Relaxed structures: amorphous Ge9Se50Te41

A learned potential made each cell by melting and quenching, and DFT then relaxed it at 0 K.

A cell of the glass, with its volume free (Ge9Se50Te41), relaxed in r2SCAN+rVV10:
100
Lattice="14.8881 0 0 0 14.8881 0 0 0 14.8881" pbc="T T T"
Se 3.179 1.921 0.065
Se 10.632 12.273 0.103
Ge 6.276 3.693 0.203
Se 8.067 8.246 0.459
Se 10.111 7.127 0.839
Se 4.528 6.787 1.098
Se 14.386 10.925 1.321
Se 14.233 13.253 1.387
Se 14.163 4.488 1.524
Te 4.989 10.504 1.454
Te 11.906 1.926 1.666
Se 4.653 2.685 1.683
Se 7.779 4.646 1.802
Te 1.556 5.592 1.826
Ge 6.763 6.813 1.836
Te 11.592 8.925 1.896
Se 6.639 13.888 2.025
Te 9.361 1.114 2.202
Se 4.562 12.938 2.693
Te 12.491 5.873 2.987
Se 1.605 0.754 3.151
Se 10.148 13.882 3.492
Ge 7.943 13.125 3.947
Se 6.819 7.468 4.095
Te 0.252 7.244 4.249
Se 8.167 10.774 4.163
Se 12.414 11.32 4.158
Te 1.752 11.664 4.229
Se 10.573 7.997 4.301
Te 3.828 0.254 4.401
Te 12.039 3.547 4.573
Se 2.459 3.945 4.629
Te 6.326 5.024 4.8
Te 14.809 1.05 5.016
Se 9.606 4.313 5.073
Se 2.617 7.853 5.247
Se 0.19 3.679 5.251
Te 8.469 2.006 5.398
Te 14.214 12.483 5.524
Ge 11.943 9.422 5.601
Se 6.748 14.304 5.6
Se 2.925 13.129 5.967
Ge 2.953 5.721 6.215
Se 13.983 8.476 6.331
Se 5.297 9.449 6.438
Te 7.891 10.15 6.682
Se 5.188 5.494 7.007
Te 11.155 13.231 7.178
Te 12.015 1.084 7.377
Te 8.781 6.934 7.405
Se 10.818 10.215 7.504
Te 4.385 1.914 7.638
Te 1.989 10.865 7.831
Se 1.7 5.085 8.108
Te 14.499 0.405 8.31
Te 8.107 2.004 8.306
Se 13.003 5.922 8.414
Te 7.468 14.211 8.364
Ge 4.375 10.068 8.5
Se 4.708 14.498 8.501
Se 9.715 4.843 8.659
Te 0.389 7.182 9.095
Te 13.556 10.803 9.188
Te 13.2 3.787 9.661
Se 4.297 8.007 9.736
Te 8.052 8.294 9.677
Se 5.744 11.553 9.722
Se 0.935 11.88 9.933
Te 11.26 12.923 9.946
Te 3.912 3.112 10.072
Se 10.452 8.149 10.567
Ge 10.152 5.748 10.85
Se 13.68 8.896 10.873
Te 6.487 4.612 10.983
Te 8.962 14.512 10.987
Te 13.747 0.462 11.088
Te 1.242 5.548 11.218
Se 4.053 12.463 11.32
Te 1.537 0.945 11.648
Se 3.009 8.588 11.653
Se 11.958 4.494 11.812
Te 5.959 1.996 11.921
Se 8.144 12.286 11.947
Se 8.47 5.507 12.463
Ge 4.211 10.421 12.579
Se 13.829 12.62 12.598
Te 10.385 10.779 12.947
Se 6.419 9.755 13.018
Te 14.481 6.228 13.271
Te 2.093 13.668 13.417
Te 14.416 10.183 13.624
Te 5.119 5.619 13.673
Se 12.163 8.931 13.988
Se 12.222 0.914 14.085
Se 7.624 2.068 14.065
Se 4.263 14.847 14.058
Te 6.818 11.848 14.522
Ge 12.625 13.52 14.528
Se 3.039 10.667 14.685
Se 1.167 7.479 14.856

A cell of the glass, with its volume free (Ge9Se50Te41), relaxed in r2SCAN+rVV10:
100
Lattice="14.8626 0 0 0 14.8626 0 0 0 14.8626" pbc="T T T"
Ge 9.314 7.568 0.089
Se 13.521 12.663 0.214
Te 10.303 14.852 0.372
Se 5.285 3.618 0.575
Te 2.894 13.001 0.904
Se 2.315 1.619 1.459
Se 5.236 12.236 1.478
Se 14.406 14.456 1.517
Se 7.857 14.738 1.491
Se 12.067 9.292 1.649
Se 14.398 6.479 1.945
Ge 13.446 11.155 2.037
Te 1.223 3.926 2.083
Se 10.062 6.737 2.2
Te 8.163 3.04 2.272
Se 13.761 2.989 2.546
Te 5.965 8.566 2.549
Se 10.869 1.012 2.785
Se 0.726 10.396 2.759
Se 4.398 10.528 2.942
Te 8.009 5.733 3.259
Ge 12.732 14.51 3.283
Ge 0.305 8.166 3.494
Se 12.213 12.24 3.767
Se 9.14 10.551 3.856
Te 2.325 1.093 3.981
Te 5.074 1.962 4.212
Se 2.564 7.744 4.167
Se 2.482 13.506 4.252
Se 7.614 8.845 4.478
Se 6.009 14.474 4.462
Ge 13.607 2.764 4.945
Te 11.669 9.079 5.052
Te 11.253 3.879 5.347
Se 13.62 0.396 5.372
Se 13.818 7.608 5.391
Te 5.665 5.293 5.627
Te 8.037 12.105 5.652
Se 9.864 13.82 5.946
Te 8.281 2.146 6.222
Te 2.962 4.394 6.229
Te 4.439 10.834 6.381
Se 0.118 3.784 6.544
Te 4.555 13.723 6.508
Te 2.236 7.011 6.625
Te 0.93 10.771 6.711
Te 10.073 7.734 6.852
Se 13.375 11.505 7.083
Se 7.545 4.408 7.179
Te 6.189 7.822 7.359
Te 1.295 1.083 8.139
Te 6.349 1.36 8.084
Te 11.342 3.796 8.086
Se 6.553 13.707 8.302
Se 11.424 0.745 8.498
Te 13.1 5.884 8.489
Te 10.44 13.207 8.503
Se 9.797 9.433 8.729
Te 7.228 10.268 8.777
Se 4.354 11.1 8.909
Te 1.644 10.162 9.384
Se 5.85 6.389 9.463
Se 1.591 13.821 9.533
Te 3.137 2.769 9.572
Te 12.931 11.1 9.558
Se 14.19 8.929 9.84
Te 1.685 6.538 10.11
Se 9.378 6.515 10.156
Se 11.667 6.765 10.521
Ge 10.894 0.821 10.839
Te 4.113 7.27 11.142
Te 14.572 14.096 11.239
Se 8.559 1.065 11.338
Te 9.107 4.123 11.32
Se 7.024 9.433 11.275
Te 1.013 4.155 11.512
Se 11.173 13.436 11.454
Te 3.677 1.138 11.729
Se 6.577 4.058 11.772
Se 12.17 2.511 11.901
Te 5.685 11.295 12.3
Te 3.073 10.278 12.476
Se 9.807 10.208 12.617
Te 8.56 13.758 12.82
Te 0.985 1.105 12.944
Se 12.108 10.761 12.979
Se 2.744 12.76 13.215
Se 14.201 5.099 13.331
Te 3.458 3.991 13.6
Se 11.291 6.951 13.698
Se 0.115 8.815 13.801
Te 12.992 1.288 14.033
Ge 6.998 4.532 14.089
Se 7.199 6.925 14.086
Ge 12.651 8.828 14.237
Se 6.582 14.662 14.367
Se 2.93 6.463 14.53
Ge 0.586 6.634 14.624
Se 8.873 9.962 14.732
Se 9.06 3.599 14.811

A cell of the glass, with its volume free (Ge9Se50Te41), relaxed in r2SCAN+rVV10:
100
Lattice="14.9309 0 0 0 14.9309 0 0 0 14.9309" pbc="T T T"
Se 8.649 14.02 0.298
Se 12.066 2.625 0.378
Se 0.338 5.151 0.457
Se 6.055 10.974 0.641
Se 3.942 14.203 0.847
Te 4.407 6.226 0.979
Te 1.512 9.021 1.024
Se 12.595 9.937 1.057
Se 5.846 2.555 1.449
Te 9.841 3.214 1.513
Te 12.367 7.615 2.075
Se 2.197 2.267 2.355
Te 5.99 14.233 2.488
Te 14.625 1.937 2.606
Te 9.011 11.348 2.576
Te 14.801 6.579 2.655
Te 1.276 12.965 2.743
Se 5.852 6.905 3.118
Te 12.344 11.583 3.074
Te 3.204 9.612 3.195
Se 11.518 0.644 3.629
Se 2.398 4.158 3.754
Se 6.954 4.955 3.804
Se 9.712 9.232 3.863
Se 14.654 11.422 4.128
Te 10.521 2.98 4.158
Se 4.866 12.751 4.227
Te 8.413 13.106 4.606
Te 3.282 7.351 4.704
Te 2.753 14.156 4.746
Se 0.146 1.109 4.996
Se 7.825 8.577 5.046
Te 10.955 13.923 5.464
Te 5.35 3.877 5.589
Ge 1.291 3.101 5.663
Se 0.83 8.047 5.669
Se 11.877 7.106 5.928
Se 14.375 4.37 6.39
Se 7.292 0.67 6.484
Se 5.1 10.396 6.509
Te 12.829 9.264 6.775
Ge 0.513 6.314 7.249
Se 2.802 2.203 7.3
Se 1.355 11.187 7.297
Te 7.213 3.132 7.432
Se 10.533 10.476 7.435
Te 8.706 8.793 7.527
Te 10.886 2.026 7.571
Te 13.149 0.449 7.691
Se 5.182 8.389 7.731
Se 3.868 13.926 7.786
Te 10.408 6.011 7.957
Ge 3.629 11.541 8.003
Se 2.708 5.934 8.067
Se 7.385 12.057 8.315
Ge 7.253 14.457 8.542
Te 0.618 13.229 8.725
Ge 2.419 3.797 9.029
Se 11.707 3.987 9.007
Te 12.853 12.791 9.011
Te 14.018 7.264 9.335
Se 5.121 14.653 9.657
Se 0.245 3.392 9.915
Te 1.378 9.012 9.93
Te 8.043 5.727 10.032
Ge 5.554 9.149 10.01
Se 9.024 14.76 10.031
Se 3.989 10.971 10.294
Se 4.209 3.737 10.564
Te 8.569 12.086 10.597
Se 7.739 9.402 10.793
Se 2.204 0.195 11.012
Se 14.79 5.37 11.056
Se 4.804 7.125 11.081
Te 7.907 3.227 11.198
Te 10.573 6.945 11.454
Te 12.592 10.509 11.525
Te 11.831 1.455 11.654
Ge 3.543 1.943 11.961
Te 2.573 7.854 12.11
Se 0.158 0.614 12.151
Se 6.669 12.69 12.204
Se 11.348 13.927 12.276
Se 12.836 8.073 12.396
Te 0.188 11.017 12.535
Se 9.927 2.876 12.68
Se 5.584 1.036 12.766
Se 4.665 9.989 13.907
Se 2.603 2.639 14.036
Te 9.658 6.522 14.022
Se 9.467 10.398 14.05
Te 13.114 4.715 14.224
Ge 7.752 12.042 14.232
Se 0.559 14.827 14.333
Te 7.795 8.448 14.579
Se 2.674 10.987 14.685
Ge 4.477 1.388 14.85
Te 6.216 4.575 14.81
Te 14.35 12.529 14.755
Te 11.183 13.516 14.787

A cell of the glass, with its volume free (Ge9Se50Te41), relaxed in r2SCAN+rVV10:
100
Lattice="14.8786 0 0 0 14.8786 0 0 0 14.8786" pbc="T T T"
Te 12.26 1.568 0.157
Se 7.634 5.311 0.301
Ge 10.003 5.691 0.321
Se 10.133 12.244 0.272
Ge 0.224 8.785 0.459
Se 3.801 4.786 0.668
Se 10.52 7.966 0.826
Se 1.367 13.653 1.035
Te 6.41 7.421 1.08
Se 9.965 1.064 1.279
Te 1.98 3.229 1.471
Te 3.676 13.166 2.002
Se 10.949 4.336 2.071
Te 3.68 9.628 2.169
Ge 10.005 11.698 2.591
Se 6.093 1.254 2.657
Se 14.505 13.72 2.684
Se 0.051 8.726 2.836
Se 8.108 10.31 2.787
Te 12.544 6.216 2.89
Te 14.246 1.364 2.951
Te 2.285 7.499 3.237
Se 11.962 10.736 3.545
Te 5.602 4.479 3.554
Se 14.41 4.704 3.794
Se 9.6 13.754 3.817
Te 3.764 0.43 3.924
Se 5.288 6.881 4.183
Te 8.805 6.953 4.394
Te 7.779 1.535 4.482
Se 5.068 10.193 4.496
Se 1.627 12.097 4.646
Se 11.612 2.146 4.935
Se 7.726 4.085 5.038
Se 8.632 9.461 4.954
Se 0.509 1.726 5.324
Ge 13.606 3.3 5.6
Te 11.203 6.466 5.632
Ge 3.744 11.745 5.617
Se 4.878 13.916 5.715
Ge 11.607 11.546 5.793
Te 9.221 12.577 6.05
Se 13.09 13.419 6.09
Se 2.784 4.619 6.247
Te 4.493 2.758 6.32
Ge 0.146 12.119 6.528
Se 14.393 9.849 6.583
Se 10.243 2.89 6.722
Te 4.327 6.815 6.991
Se 2.341 8.283 7.176
Te 0.28 6.394 7.262
Te 5.999 9.74 7.479
Se 12.131 9.911 7.451
Se 13.355 4.337 7.686
Se 3.93 11.231 7.93
Te 9.332 6.739 7.978
Se 1.398 13.198 8.222
Se 1.125 2.415 8.441
Te 10.35 1.031 8.488
Te 3.367 1.271 8.517
Se 9.365 9.17 8.458
Te 6.837 0.935 8.617
Se 12.862 0.898 8.866
Te 5.114 4.6 9.504
Se 11.018 5.563 9.602
Te 14.099 7.475 9.646
Te 7.311 13.285 9.616
Se 6.691 9.925 10.07
Se 1.703 3.997 10.189
Te 14.591 13.2 10.189
Te 6.742 2.574 10.931
Te 1.387 8.446 10.932
Te 4.701 13.431 11.089
Te 14.221 4.384 11.177
Te 13.32 1.772 11.271
Te 4.575 10.651 11.274
Se 4.771 6.252 11.393
Ge 10.259 6.492 11.652
Se 8.01 6.845 11.677
Se 11.468 8.583 11.915
Se 0.859 11.742 11.907
Se 10.224 0.566 11.953
Te 11.655 13.379 12.093
Te 2.307 6.209 12.298
Te 7.775 14.868 12.632
Se 2.618 13.043 12.84
Te 1.532 0.972 13.001
Te 8.118 9.374 12.992
Se 11.096 4.898 13.229
Te 4.848 3.249 13.514
Se 5.8 8.717 13.778
Ge 12.286 8.287 14.11
Se 3.844 1.063 14.191
Se 0.598 3.198 14.199
Se 14.137 6.797 14.336
Te 13.061 13.904 14.522
Se 2.356 9.307 14.584
Te 8.026 1.941 14.731
Se 13.336 10.311 14.731
Te 7.674 11.704 14.688

A cell of the glass, with its volume free (Ge9Se50Te41), relaxed in r2SCAN+rVV10:
100
Lattice="14.8563 0 0 0 14.8563 0 0 0 14.8563" pbc="T T T"
Te 13.908 2.356 0.144
Se 11.751 0.914 0.18
Te 3.628 1.449 0.691
Se 6.685 7.082 0.736
Te 10.149 2.769 0.925
Se 13.864 13.395 0.88
Se 9.138 13.409 1.098
Te 13.006 9.599 1.244
Se 4.986 12.317 1.219
Te 2.89 6.589 1.385
Se 0.413 8.163 1.843
Se 10.085 11.499 2.115
Te 5.48 14.581 2.182
Te 4.694 3.301 2.373
Se 14.229 11.676 2.425
Se 8.064 4.329 2.494
Se 12.456 3.393 2.597
Se 13.335 5.567 2.594
Te 10.819 6.537 2.852
Te 7.85 10.31 2.907
Te 3.04 10.932 2.946
Te 7.674 6.956 3.107
Te 1.746 14.089 3.254
Se 0.892 1.74 3.367
Se 11.663 8.921 3.382
Se 1.246 4.892 4.125
Te 0.864 9.368 4.126
Te 4.978 9.408 4.185
Te 3.239 6.873 4.328
Se 9.819 1.316 4.397
Se 3.947 14.496 4.392
Te 2.868 2.955 4.519
Ge 8.363 3.198 4.585
Se 4.98 5.22 5.035
Te 8.693 9.427 5.377
Se 7.142 13.213 5.481
Se 6.513 2.034 5.593
Te 11.345 5.148 5.819
Te 14.115 14.007 5.849
Ge 8.237 0.423 5.964
Se 8.833 4.953 6.146
Se 10.83 12.621 6.145
Ge 8.654 11.738 6.595
Te 0.955 11.777 6.711
Te 13.41 10.289 6.88
Te 4.729 11.104 6.981
Te 2.162 0.136 7.249
Te 14.481 7.782 7.21
Se 2.745 9.54 7.509
Se 13.041 0.314 7.869
Se 11.514 3.756 8.032
Ge 10.975 14.043 8.041
Se 4.59 0.22 8.133
Se 9.018 0.553 8.187
Te 14.028 3.939 8.241
Te 7.017 7.505 8.242
Se 3.864 5.641 8.583
Se 5.241 3.739 8.686
Te 9.611 7.133 8.847
Se 8.205 11.162 8.879
Te 10.42 9.868 9.139
Te 4.879 12.779 9.237
Te 13.228 7.875 9.717
Se 1.377 14.625 9.726
Te 0.178 12.41 10.113
Se 10.841 12.833 10.102
Te 2.953 10.247 10.329
Se 1.978 3.11 10.423
Te 14.269 5.445 10.548
Se 6.174 8.226 10.562
Se 7.483 2.188 10.733
Ge 4.39 6.665 10.672
Ge 4.291 3.127 10.798
Se 2.35 7.833 11.012
Te 12.899 13.328 11.572
Se 10.835 1.313 11.746
Te 10.864 3.895 11.839
Se 4.948 1.128 11.907
Te 8.078 4.428 11.895
Se 11.227 7.188 12.181
Se 7.764 13.573 12.15
Se 4.831 4.964 12.288
Se 14.105 1.683 12.445
Ge 8.576 0.926 12.452
Ge 1.546 2.149 12.541
Se 2.838 0.135 12.631
Te 9.019 9.12 12.658
Se 3.652 11.208 12.759
Se 14.822 9.659 13.117
Se 10.707 11.027 13.194
Te 0.167 7.101 13.422
Ge 8.749 12.28 13.897
Se 0.405 12.953 13.857
Te 8.763 6.709 14.145
Se 7.206 10.48 14.094
Se 1.943 3.531 14.386
Te 12.472 6.708 14.426
Se 8.023 1.598 14.635
Te 1.958 10.609 14.559
Se 3.633 8.421 14.652

A cell of the glass, with its volume free (Ge9Se50Te41), relaxed in r2SCAN+rVV10:
100
Lattice="14.8632 0 0 0 14.8632 0 0 0 14.8632" pbc="T T T"
Te 14.404 0.441 0.204
Se 1.275 11.574 0.153
Se 2.996 6.043 0.395
Se 14.783 8.426 0.375
Se 5.962 4.433 0.452
Se 13.997 6.235 0.73
Te 10.237 2.371 0.751
Te 2.449 14.317 0.911
Se 10.066 6.432 1.148
Se 11.495 9.744 1.132
Se 12.271 13.433 1.149
Se 3.61 9.378 1.228
Se 5.122 12.575 1.799
Se 7.367 3.083 1.854
Te 7.031 10.788 1.955
Se 3.255 1.655 2.087
Ge 1.106 2.698 2.203
Se 2.661 7.444 2.18
Ge 12.193 6.405 2.283
Se 6.527 6.703 2.523
Te 12.821 11.417 2.618
Te 8.757 7.907 2.847
Se 9.254 13.294 2.985
Se 5.741 14.374 3.195
Te 14.174 1.053 3.267
Se 12.288 4.255 3.295
Se 1.402 4.636 3.573
Ge 6.931 4.625 3.686
Se 1.065 12.857 3.661
Te 10.328 0.548 3.838
Se 12.303 8.177 3.906
Te 2.733 10.872 3.988
Se 6.382 9.793 4.202
Se 9.722 11.596 4.577
Se 5.02 3.818 4.702
Ge 14.186 4.343 4.727
Se 8.919 4.985 4.887
Se 8.083 1.107 5.068
Te 1.024 9.15 5.289
Te 4.98 14.042 5.592
Se 14.328 2.185 5.655
Se 2.851 0.58 5.856
Te 4.664 6.3 5.909
Te 7.579 11.324 5.943
Te 11.731 6.833 5.983
Te 13.503 10.793 6.149
Te 1.069 13.599 6.11
Ge 8.665 3.057 6.268
Se 14.087 5.999 6.482
Te 4.475 9.178 7.03
Se 10.757 2.729 7.306
Te 2.725 5.046 7.474
Te 11.015 11.522 7.744
Se 6.828 3.395 7.753
Te 10.716 14.315 7.815
Se 1.993 9.274 7.903
Te 13.357 14.859 8.29
Te 7.586 7.536 8.514
Te 13.875 9.151 8.641
Se 6.701 13.887 8.686
Te 10.488 4.919 8.824
Te 1.587 0.897 9.297
Se 13.542 3.79 9.446
Te 6.136 10.058 9.364
Te 4.301 6.109 9.516
Ge 8.234 3.761 9.632
Te 4.568 12.734 9.611
Se 0.994 3.398 9.771
Te 9.954 7.939 9.834
Te 12.515 11.114 10.041
Se 4.891 1.812 10.4
Ge 6.876 0.499 10.506
Se 8.941 1.651 10.534
Te 2.868 8.948 10.66
Se 8.374 11.032 10.786
Se 12.955 14.829 10.852
Se 1.765 11.283 11.133
Se 13.8 8.106 11.301
Se 7.234 4.992 11.42
Se 1.015 7.138 11.376
Te 0.604 14.678 11.625
Te 12.578 2.83 11.66
Se 3.517 5.021 11.706
Ge 5.388 3.553 11.906
Te 9.817 7.547 12.539
Te 6.682 13.74 12.619
Te 9.58 14.199 12.912
Se 11.603 4.922 13.126
Te 8.355 9.994 13.059
Ge 2.741 11.858 13.262
Se 3.363 14.236 13.271
Se 4.851 10.783 13.469
Se 9.583 3.85 13.575
Te 4.041 8.235 13.832
Te 12.981 9.424 13.785
Se 11.86 1.012 14.106
Se 4.884 2.734 14.095
Te 10.352 11.86 14.457
Te 7.863 0.729 14.585
Se 0.365 2.921 14.815
